Computed properties of SrCoCu4 (P-6m2)

SrCoCu4 was derived from SrPdCu4 (P-6m2; itself a constructed crystal) by replacing Pd by Co.

Method
The geometry is from r2SCAN (VASP, 500 eV cutoff) under symmetry constraints. Values from PBEsol (GPAW), the machine-learned potential PET-OMat-S and GAM (VASP) follow a separate relaxation.

Computing times, on virtual CPUs of a shared Intel Xeon server
Method | k-points | One run
r2SCAN (VASP) | 8×8×9 | not given
r2SCAN (GPAW) | 8×8×9 | 3.7 min on 8 CPUs
PBEsol (GPAW) | 8×8×9 | 2.1 min on 4 CPUs
GAM (VASP) | 8×8×9 | not given
PET-OMat-S | n/a | under 1 s on 1 CPU
One run is the wall time to compute the 6-atom cell from scratch, at fixed geometry with those k-points, plus any analysis of its bands, orbitals and charges, which differs between methods.

r2SCAN tends to overstate a metal's moments. GAM is a nonseparable gradient functional of the Minnesota family, made for molecules, including those with transition metals. The density of states is a broadened average over interpolated bands, and can be 20% or more from the value at the Fermi level itself. The spins were started parallel, and another order may lie lower.

Properties
Formation energy (eV/atom): r2SCAN gives 0.084, PBEsol gives 0.084, PET-OMat-S gives 0.043, GAM gives 0.266
Spin moment per atom (μB): r2SCAN gives 0.24, PBEsol gives 0.14, GAM gives 0.19
Volume per atom (Å³): r2SCAN gives 15.57, PBEsol gives 14.96, PET-OMat-S gives 15.55, GAM gives 16.87
Bulk modulus (GPa): PET-OMat-S gives 92
Density of states at E_F (states/eV per atom): r2SCAN gives 0.57, PBEsol gives 0.81, GAM gives 0.99

It has no band gap in r2SCAN, and the states at the Fermi level are mainly Co d and Cu d.

Stability
At 0 K, PET-OMat-S finds no imaginary vibration in a supercell of 48 atoms. In r2SCAN it is unstable against its elements.

Structure
The crystal is hexagonal, P-6m2 (No. 187), with a = 5.230 Å, c = 3.945 Å. Its sites are Cu 1e (2/3, 1/3, 0), 3k (0.0002, 0.5001, 1/2); Sr 1a (0, 0, 0); Co 1c (1/3, 2/3, 0).